Relaxed structures: P6/mmm MgB2(10-11) on Fm-3m PaAs(100)

6 cells of MgB2(10-11) on 5 of PaAs(100), with [1-210] along [01-3]; the film is strained by +3.9% and −0.9% in the plane and −1.1% along its normal. The learned potential PET-MAD placed the film on the substrate, for up to three pairs of terminations. DFT then relaxed up to 6 Å on each side of the interface, with the rest of the substrate held and the rest of the film rigid, and the same atoms of each slab alone.

The interface (20 As, 72 B, 36 Mg and 20 Pa atoms), relaxed in r2SCAN+rVV10:
148
Lattice="4.0782 8.1564 0 -8.1564 4.0782 0 0 0 35.84" pbc="T T F"
As -4.073 4.049 7.012
As 0.005 4.049 7.012
As -4.073 8.127 7.012
As 0.005 8.127 7.012
As -4.073 12.205 7.012
Pa -2.029 2.017 7.382
Pa -6.107 6.095 7.382
Pa -2.029 6.095 7.382
Pa 2.049 6.095 7.382
Pa -2.029 10.173 7.382
Pa -8.145 4.078 10.012
Pa -4.067 4.078 10.012
Pa 0.011 4.078 10.012
Pa -4.067 8.156 10.012
Pa 0.011 8.156 10.012
As -2.033 2.04 10.121
As -6.111 6.118 10.121
As -2.033 6.118 10.121
As 2.045 6.118 10.121
As -2.033 10.197 10.121
As -4.026 4.081 12.916
As 0.041 4.072 12.902
As 0.056 8.146 12.918
As -4.019 8.165 12.853
Pa -1.984 10.2 12.918
Pa -1.99 2.038 12.958
As -8.107 4.074 12.964
Pa -6.058 6.124 12.994
Pa -1.985 6.109 12.969
Pa 2.086 6.098 12.962
Pa -3.87 8.072 15.659
As -1.888 2.156 15.847
Pa 0.35 4.012 15.785
Pa -3.866 4.138 15.844
Pa -0.016 8.424 15.815
As -2.082 10.358 15.755
As -1.703 6.044 15.877
As 2.145 6.181 15.895
Pa 0.059 0.157 15.963
As -5.875 6.059 15.952
B 0.784 2.215 17.81
B -2.651 5.665 17.82
B 2.372 4.892 17.857
B -3.84 2.754 18.029
B -1.037 8.144 18.102
B -4.345 11.602 18.232
Mg 0.145 6.057 18.326
Mg -1.35 3.232 18.388
Mg -5.987 3.825 18.383
Mg -4.761 6.712 18.387
Mg 1.624 8.613 18.446
Mg -3.242 9.415 18.404
B 1.091 3.795 18.453
B -3.586 4.374 18.506
B -0.083 0.993 18.611
B -2.28 7.128 18.643
B -0.707 9.715 18.631
B 2.656 6.413 18.749
B 0.179 4.243 20.013
B -4.555 4.881 20.044
B -1.102 1.494 20.088
B 1.615 6.905 20.113
B -3.199 7.601 20.104
B -1.798 10.291 20.119
Mg -2.076 5.356 20.42
Mg -6.824 6.043 20.417
Mg -3.394 2.605 20.46
Mg -0.684 8.04 20.483
Mg -5.465 8.742 20.452
Mg -4.06 11.449 20.532
B -0.93 3.115 20.741
B 0.411 5.81 20.741
B -4.367 6.488 20.736
B -5.655 3.747 20.75
B 1.842 8.513 20.799
B -2.949 9.171 20.782
B -1.933 3.581 22.165
B -6.681 4.262 22.176
B -0.58 6.293 22.172
B -5.354 6.981 22.166
B 0.802 9.01 22.182
B -3.967 9.694 22.197
Mg -0.807 1.334 22.525
Mg 0.535 4.051 22.511
Mg -4.215 4.722 22.513
Mg 1.902 6.761 22.531
Mg -2.863 7.44 22.528
Mg -1.487 10.156 22.534
B -3.102 2.469 22.869
B -1.743 5.188 22.869
B -6.5 5.867 22.869
B -0.383 7.906 22.869
B -5.141 8.586 22.869
B -3.782 11.305 22.869
B 0.665 2.283 24.264
B -4.093 2.963 24.264
B 2.024 5.002 24.264
B -2.734 5.681 24.264
B 3.384 7.72 24.264
B -1.374 8.4 24.264
Mg -1.609 3.424 24.588
Mg -6.367 4.103 24.588
Mg -0.249 6.143 24.588
Mg -5.007 6.822 24.588
Mg 1.11 8.861 24.588
Mg -3.648 9.541 24.588
B -0.518 1.178 24.95
B 0.841 3.897 24.95
B -3.917 4.576 24.95
B 2.2 6.616 24.95
B -2.557 7.295 24.95
B -1.198 10.014 24.95
B -1.508 1.672 26.361
B -0.149 4.391 26.361
B -4.907 5.071 26.361
B 1.21 7.11 26.361
B -3.547 7.79 26.361
B -2.188 10.508 26.361
Mg 0.978 2.131 26.605
Mg -3.78 2.81 26.605
Mg 2.337 4.849 26.605
Mg -2.421 5.529 26.605
Mg 3.696 7.568 26.605
Mg -1.061 8.248 26.605
B -1.261 3.249 27.037
B -6.019 3.928 27.037
B 0.098 5.968 27.037
B -4.659 6.647 27.037
B 1.458 8.686 27.037
B -3.3 9.366 27.037
B -2.272 3.759 28.583
B -7.029 4.439 28.583
B -0.912 6.478 28.583
B -5.67 7.158 28.583
B 0.447 9.197 28.583
B -4.31 9.877 28.583
Mg -1.14 1.491 28.795
Mg 0.22 4.21 28.795
Mg -4.538 4.89 28.795
Mg 1.579 6.929 28.795
Mg -3.179 7.608 28.795
Mg -1.819 10.327 28.795
B -3.353 2.601 28.929
B -1.994 5.32 28.929
B -6.751 5.999 28.929
B -0.634 8.038 28.929
B -5.392 8.718 28.929
B -4.033 11.437 28.929

The strained slab of P6/mmm MgB2(10-11) alone (72 B and 36 Mg atoms), relaxed in r2SCAN+rVV10:
108
Lattice="4.0782 8.1564 0 -8.1564 4.0782 0 0 0 24" pbc="T T F"
B 0.95 2.169 6.579
B -3.807 2.848 6.579
B 2.31 4.888 6.579
B -2.448 5.567 6.579
B 3.67 7.606 6.579
B -1.088 8.286 6.579
Mg -1.26 3.274 6.749
Mg -6.018 3.953 6.749
Mg 0.1 5.993 6.749
Mg -4.658 6.672 6.749
Mg 1.459 8.711 6.749
Mg -3.298 9.391 6.749
B -0.124 1.007 6.918
B 1.236 3.725 6.917
B -3.522 4.405 6.917
B 2.596 6.444 6.918
B -2.162 7.124 6.917
B -0.803 9.843 6.918
B -1.139 1.514 8.524
B 0.221 4.233 8.523
B -4.537 4.913 8.524
B 1.58 6.951 8.524
B -3.178 7.631 8.523
B -1.819 10.35 8.524
Mg -3.358 2.623 8.932
Mg -1.998 5.342 8.932
Mg -6.756 6.022 8.932
Mg -0.639 8.061 8.932
Mg -5.397 8.741 8.932
Mg -4.037 11.459 8.932
B -0.871 3.08 9.169
B -5.629 3.759 9.169
B 0.488 5.798 9.17
B -4.269 6.479 9.17
B 1.848 8.517 9.17
B -2.91 9.196 9.17
B -1.889 3.589 10.621
B -6.647 4.268 10.621
B -0.53 6.307 10.621
B -5.288 6.987 10.621
B 0.83 9.026 10.621
B -3.928 9.706 10.621
Mg -0.771 1.33 10.967
Mg 0.588 4.049 10.967
Mg -4.17 4.729 10.967
Mg 1.948 6.768 10.967
Mg -2.81 7.447 10.967
Mg -1.451 10.166 10.967
B -3.058 2.474 11.304
B -1.699 5.193 11.304
B -6.456 5.872 11.304
B -0.339 7.911 11.304
B -5.097 8.591 11.304
B -3.738 11.31 11.304
B 0.709 2.288 12.699
B -4.049 2.968 12.699
B 2.068 5.007 12.699
B -2.69 5.686 12.699
B 3.428 7.725 12.699
B -1.33 8.405 12.699
Mg -1.565 3.429 13.023
Mg -6.323 4.108 13.023
Mg -0.206 6.147 13.023
Mg -4.963 6.827 13.023
Mg 1.154 8.866 13.023
Mg -3.604 9.546 13.023
B -0.474 1.183 13.384
B 0.885 3.902 13.384
B -3.873 4.581 13.384
B 2.244 6.621 13.384
B -2.513 7.3 13.384
B -1.154 10.019 13.384
B -1.464 1.677 14.796
B -0.105 4.396 14.796
B -4.863 5.076 14.796
B 1.254 7.115 14.796
B -3.503 7.795 14.796
B -2.144 10.514 14.796
Mg 1.022 2.136 15.04
Mg -3.736 2.815 15.04
Mg 2.381 4.854 15.04
Mg -2.377 5.534 15.04
Mg 3.74 7.573 15.04
Mg -1.017 8.253 15.04
B -1.217 3.254 15.471
B -5.975 3.933 15.471
B 0.143 5.972 15.471
B -4.615 6.652 15.471
B 1.502 8.691 15.471
B -3.256 9.371 15.471
B -2.228 3.764 17.018
B -6.985 4.444 17.018
B -0.868 6.483 17.018
B -5.626 7.163 17.018
B 0.491 9.202 17.018
B -4.266 9.881 17.018
Mg -1.096 1.496 17.23
Mg 0.264 4.215 17.23
Mg -4.494 4.895 17.23
Mg 1.623 6.934 17.23
Mg -3.135 7.613 17.23
Mg -1.775 10.332 17.23
B -3.309 2.606 17.364
B -1.95 5.325 17.364
B -6.707 6.004 17.364
B -0.59 8.043 17.364
B -5.348 8.723 17.364
B -3.989 11.442 17.364
